Relaxed surfaces of Co9Al7 (Pm-3m)

Miller indices refer to the conventional cell with roughly a = 5.7 Å. A slab's termination, or an adsorbate's site, needn't be the most stable one. Unless it was free, the lattice is the bulk crystal's, which may come from another functional.

A (110) slab (42 Al and 54 Co atoms), relaxed in r2SCAN with the first 32 atoms held:
96
Lattice="8.0825 0 0 0 11.1656 0 0 0 24.1433" pbc="T T F"
Al 2.021 0 11.071
Al 6.062 0 11.071
Co 0 1.384 11.092
Co 4.041 1.384 11.051
Al 2.021 2.791 11.071
Al 6.062 2.791 11.071
Co 0 4.199 11.092
Co 4.041 4.199 11.051
Al 2.021 5.583 11.071
Al 6.062 5.583 11.071
Co 0 6.967 11.092
Co 4.041 6.967 11.051
Al 2.021 8.374 11.071
Al 6.062 8.374 11.071
Co 0 9.782 11.092
Co 4.041 9.782 11.051
Co 0 0 13.092
Al 4.041 0 13.092
Co 2 1.384 13.092
Co 6.082 1.384 13.092
Al 0 2.791 13.092
Al 4.041 2.791 13.092
Co 2 4.199 13.092
Co 6.082 4.199 13.092
Co 0 5.583 13.092
Al 4.041 5.583 13.092
Co 2 6.967 13.092
Co 6.082 6.967 13.092
Al 0 8.374 13.092
Al 4.041 8.374 13.092
Co 2 9.782 13.092
Co 6.082 9.782 13.092
Al 2.008 0 7.005
Al 6.075 0 7.005
Al 2.014 2.791 6.993
Al 6.068 2.791 6.993
Al 2.008 5.583 7.005
Al 6.075 5.583 7.005
Al 2.014 8.374 6.993
Al 6.068 8.374 6.993
Co 0 1.399 7.057
Co 4.041 1.385 7.102
Co 0 4.184 7.057
Co 4.041 4.198 7.102
Co 0 6.982 7.057
Co 4.041 6.968 7.102
Co 0 9.767 7.057
Co 4.041 9.781 7.102
Al 0 0 9.034
Co 4.041 0 9.014
Al 0 2.791 9.046
Al 0 5.583 9.034
Co 4.041 5.583 9.014
Al 0 8.374 9.046
Co 2.04 1.381 9.07
Co 6.043 1.381 9.07
Al 4.041 2.791 9.062
Co 2.04 4.202 9.07
Co 6.043 4.202 9.07
Co 2.04 6.964 9.07
Co 6.043 6.964 9.07
Al 4.041 8.374 9.062
Co 2.04 9.784 9.07
Co 6.043 9.784 9.07
Al 2.02 0 15.127
Al 6.062 0 15.127
Co 0 1.388 15.052
Co 4.041 1.412 15.119
Al 2.014 2.791 15.139
Al 6.069 2.791 15.139
Co 0 4.195 15.052
Co 4.041 4.171 15.119
Al 2.02 5.583 15.127
Al 6.062 5.583 15.127
Co 0 6.971 15.052
Co 4.041 6.995 15.119
Al 2.014 8.374 15.139
Al 6.069 8.374 15.139
Co 0 9.777 15.052
Co 4.041 9.754 15.119
Co 4.041 0 17.004
Co 4.041 5.583 17.004
Al 0 0 17.115
Co 2.052 1.362 17.137
Co 6.03 1.362 17.137
Al 0 2.791 17.145
Co 2.052 4.221 17.137
Co 6.03 4.221 17.137
Al 0 5.583 17.115
Co 2.052 6.945 17.137
Co 6.03 6.945 17.137
Al 0 8.374 17.145
Co 2.052 9.804 17.137
Co 6.03 9.804 17.137
Al 4.041 2.791 17.248
Al 4.041 8.374 17.248

A (210) slab (42 Al and 54 Co atoms, net moment 0.3 μB), relaxed in r2SCAN with the first 44 atoms held:
96
Lattice="5.7152 0 0 0 12.5433 0 0 0 29.257" pbc="T T F"
Al 0 1.064 11.443
Al 2.858 1.064 11.443
Co 0 7.335 11.443
Al 2.858 7.335 11.443
Co 1.415 5.459 12.072
Co 4.301 5.459 12.072
Co 1.415 11.717 12.097
Co 4.301 11.717 12.097
Al 0 3.548 12.715
Al 2.858 3.548 12.715
Al 0 9.82 12.715
Al 2.858 9.82 12.715
Co 1.415 7.922 13.333
Co 4.301 7.922 13.333
Co 1.415 1.638 13.359
Co 4.301 1.638 13.359
Al 0 6.033 13.987
Al 2.858 6.033 13.987
Co 0 12.305 13.987
Al 2.858 12.305 13.987
Co 1.415 4.144 14.641
Co 4.301 4.144 14.641
Co 1.415 10.428 14.616
Co 4.301 10.428 14.616
Al 0 2.246 15.259
Al 2.858 2.246 15.259
Al 0 8.518 15.259
Al 2.858 8.518 15.259
Co 1.415 0.349 15.877
Co 4.301 0.349 15.877
Co 1.415 6.607 15.902
Co 4.301 6.607 15.902
Co 0 4.731 16.531
Al 2.858 4.731 16.531
Al 0 11.003 16.531
Al 2.858 11.003 16.531
Co 1.415 2.855 17.16
Co 4.301 2.855 17.16
Co 1.415 9.113 17.185
Co 4.301 9.113 17.185
Al 0 0.944 17.803
Al 2.858 0.944 17.803
Al 0 7.216 17.803
Al 2.858 7.216 17.803
Co 1.305 1.935 7.107
Co 4.41 1.935 7.107
Al 0 12.421 7.62
Al 2.858 12.485 7.604
Al 0 6.035 7.701
Al 2.858 5.971 7.743
Co 1.37 4.152 8.241
Co 4.346 4.152 8.241
Co 1.449 10.59 8.274
Co 4.266 10.59 8.274
Al 0 8.691 8.817
Al 2.858 8.676 8.838
Co 0 2.323 8.953
Al 2.858 2.348 8.963
Co 1.417 6.782 9.5
Co 4.298 6.782 9.5
Co 1.424 0.485 9.572
Co 4.291 0.485 9.572
Al 0 4.843 10.172
Al 2.858 4.833 10.168
Al 0 11.118 10.16
Al 2.858 11.122 10.181
Co 1.416 2.957 10.821
Co 4.299 2.957 10.821
Co 1.41 9.203 10.805
Co 4.306 9.203 10.805
Co 1.413 5.324 18.419
Co 4.302 5.324 18.419
Co 1.423 11.559 18.423
Co 4.292 11.559 18.423
Al 0 3.435 19.082
Al 2.858 3.429 19.095
Co 0 9.703 19.116
Al 2.858 9.69 19.084
Co 1.426 1.527 19.698
Co 4.289 1.527 19.698
Co 1.417 7.778 19.751
Co 4.299 7.778 19.751
Al 0 12.167 20.258
Al 2.858 12.203 20.325
Al 0 5.867 20.409
Al 2.858 5.856 20.39
Co 1.404 3.933 21.028
Co 4.311 3.933 21.028
Co 1.451 10.331 20.991
Co 4.264 10.331 20.991
Co 0 2.064 21.522
Al 0 8.528 21.548
Al 2.858 8.493 21.566
Al 2.858 2.094 21.703
Co 1.283 0.164 22.204
Co 4.432 0.164 22.204

A (221) slab (42 Al and 54 Co atoms, net moment 0.5 μB), relaxed in r2SCAN with the first 36 atoms held:
96
Lattice="8.0825 0 0 4.0413 11.8744 0 0 0 26.343" pbc="T T F"
Al 2.021 3.186 11.281
Al 6.062 3.186 11.281
Co 4.041 9.124 11.281
Al 8.083 9.124 11.281
Co 4.041 4.495 11.733
Co 8.083 4.481 11.771
Co 6.042 10.425 11.752
Co 10.123 10.425 11.752
Al 2.021 5.811 12.231
Al 6.062 5.811 12.231
Al 4.041 11.748 12.231
Al 8.083 11.748 12.231
Co 2 1.198 12.71
Co 6.082 1.198 12.71
Co 4.041 7.142 12.691
Co 8.083 7.128 12.729
Al 4.041 2.499 13.181
Co 8.083 2.499 13.181
Al 6.062 8.436 13.181
Al 10.103 8.436 13.181
Co 4.041 9.744 13.633
Co 2 3.8 13.652
Co 6.082 3.8 13.652
Co 8.083 9.73 13.671
Al 4.041 5.124 14.131
Al 8.083 5.124 14.131
Al 6.062 11.061 14.131
Al 10.103 11.061 14.131
Co 4.041 0.503 14.629
Co 8.083 0.517 14.591
Co 6.082 6.447 14.61
Co 10.083 6.447 14.61
Al 2.021 1.811 15.081
Al 6.062 1.811 15.081
Al 4.041 7.748 15.081
Co 8.083 7.748 15.081
Co 6.233 9.263 7.155
Co 9.932 9.263 7.155
Al 4.041 10.478 7.488
Co 8.082 10.639 7.651
Co 6.066 11.796 7.98
Co 10.099 11.796 7.98
Co 4.041 5.704 8.173
Al 4.041 1.312 8.32
Al 8.082 1.264 8.421
Al 6.142 7.107 8.411
Al 10.023 7.106 8.411
Co 8.083 8.573 8.793
Co 2.045 2.617 8.904
Co 6.037 2.617 8.904
Co 4.041 8.454 8.866
Co 4.041 3.759 9.448
Al 8.083 3.931 9.355
Al 6.038 9.822 9.437
Al 10.127 9.822 9.437
Co 2.096 5.15 9.819
Co 5.987 5.15 9.819
Co 4.041 11.106 9.917
Co 8.083 11.158 9.876
Al 2.005 0.587 10.319
Al 6.078 0.587 10.319
Al 8.083 6.485 10.289
Al 4.041 6.528 10.39
Co 4.041 1.852 10.821
Co 6.059 7.816 10.807
Co 10.106 7.816 10.807
Co 8.083 1.886 10.851
Co 4.041 3.132 15.544
Co 8.083 3.117 15.529
Co 6.086 9.035 15.54
Co 10.079 9.035 15.54
Al 4.041 10.357 16.011
Al 8.082 10.368 16.034
Al 2.024 4.457 16.086
Al 6.059 4.457 16.086
Co 4.041 5.796 16.446
Co 8.082 5.788 16.446
Co 6.057 11.676 16.466
Co 10.108 11.676 16.466
Co 4.041 1.085 16.919
Al 8.083 1.147 17.033
Al 6.051 6.997 17.052
Al 10.114 6.997 17.052
Co 2.112 2.422 17.446
Co 5.97 2.422 17.447
Co 4.041 8.355 17.413
Co 8.083 8.35 17.379
Al 8.083 3.763 17.876
Al 4.041 3.935 17.9
Al 6.07 9.655 17.963
Al 10.096 9.655 17.963
Co 4.041 10.942 18.32
Co 8.083 11.071 18.37
Al 1.918 0.454 18.855
Al 6.164 0.453 18.855
Co 4.042 1.767 19.086

A (111) slab (56 Al and 72 Co atoms), relaxed in r2SCAN with the first 40 atoms held:
128
Lattice="8.0825 0 0 0 13.7839 0 0 0 27.0841" pbc="T T F"
Co 2.041 3.274 11.906
Co 6.042 3.274 11.906
Co 4.041 6.727 11.937
Co 0 6.751 11.904
Co 2 10.166 11.906
Co 6.082 10.166 11.906
Co 0 13.619 11.937
Co 4.041 13.643 11.904
Al 2.021 0.968 12.732
Al 6.062 0.968 12.732
Al 0 4.414 12.732
Al 4.041 4.414 12.732
Al 2.021 7.86 12.732
Al 6.062 7.86 12.732
Al 0 11.306 12.732
Al 4.041 11.306 12.732
Co 4.041 2.101 13.527
Co 0 8.993 13.527
Co 0 2.077 13.56
Co 2.041 5.554 13.557
Co 6.042 5.554 13.557
Co 4.041 8.969 13.56
Co 2 12.446 13.557
Co 6.082 12.446 13.557
Al 2.021 3.229 14.369
Al 6.062 3.229 14.369
Al 0 6.675 14.369
Co 4.041 6.675 14.369
Al 2.021 10.121 14.369
Al 6.062 10.121 14.369
Co 0 13.567 14.369
Al 4.041 13.567 14.369
Co 2 0.904 15.18
Co 6.082 0.904 15.18
Co 0 4.357 15.21
Co 4.041 4.381 15.178
Co 2.041 7.796 15.18
Co 6.042 7.796 15.18
Co 4.041 11.249 15.21
Co 0 11.273 15.178
Co 0 6.623 7.079
Co 4.041 13.515 7.079
Co 1.878 3.451 7.156
Co 6.204 3.451 7.156
Co 2.163 10.343 7.156
Co 5.92 10.343 7.156
Al 1.976 1.011 7.77
Al 6.107 1.011 7.77
Al 4.041 4.565 7.769
Al 2.065 7.903 7.77
Al 6.017 7.903 7.77
Al 0 11.457 7.769
Co 0 4.553 7.988
Co 4.041 11.445 7.988
Co 4.041 2.217 8.546
Co 0 9.109 8.546
Co 0 2.258 8.551
Co 2.006 5.615 8.59
Co 6.076 5.615 8.59
Co 4.041 9.15 8.551
Co 2.035 12.507 8.59
Co 6.047 12.507 8.59
Al 4.041 6.783 9.407
Al 0 13.675 9.407
Al 2.032 3.317 9.513
Al 6.051 3.317 9.513
Al 0 6.791 9.482
Al 2.009 10.209 9.513
Al 6.073 10.209 9.513
Al 4.041 13.683 9.482
Co 2.03 1.024 10.261
Co 6.053 1.024 10.261
Co 0 4.469 10.329
Co 4.041 4.456 10.272
Co 2.012 7.916 10.261
Co 6.071 7.916 10.261
Co 0 11.348 10.272
Co 4.041 11.361 10.329
Al 0 2.138 11.08
Co 4.041 2.145 11.051
Al 2.031 5.607 11.086
Al 6.052 5.607 11.086
Co 0 9.037 11.051
Al 4.041 9.029 11.08
Al 2.01 12.499 11.086
Al 6.072 12.499 11.086
Al 0 2.041 16.022
Al 4.041 2.046 15.969
Al 2.023 5.499 16.028
Al 6.059 5.499 16.028
Al 0 8.938 15.969
Al 4.041 8.933 16.022
Al 2.018 12.391 16.028
Al 6.065 12.391 16.028
Co 2.019 3.18 16.812
Co 6.063 3.18 16.812
Co 0 6.629 16.813
Co 4.041 6.629 16.819
Co 2.022 10.072 16.812
Co 6.06 10.072 16.812
Co 0 13.521 16.819
Co 4.041 13.521 16.813
Co 0 4.327 17.556
Co 4.041 11.219 17.556
Al 2.014 0.865 17.708
Al 6.069 0.865 17.708
Al 4.041 4.334 17.702
Al 2.028 7.757 17.708
Al 6.055 7.757 17.708
Al 0 11.226 17.702
Co 4.041 2.019 18.34
Co 0 8.911 18.34
Co 0 2.101 18.484
Co 1.937 5.409 18.496
Co 6.146 5.409 18.496
Co 4.041 8.993 18.484
Co 2.105 12.301 18.496
Co 5.978 12.301 18.496
Al 2.162 3.082 19.313
Al 5.92 3.082 19.313
Al 4.041 6.619 19.262
Al 0 6.749 19.307
Al 1.879 9.974 19.313
Al 6.203 9.974 19.313
Al 0 13.511 19.262
Al 4.041 13.641 19.307
Co 0 4.27 19.818
Co 4.041 11.162 19.818
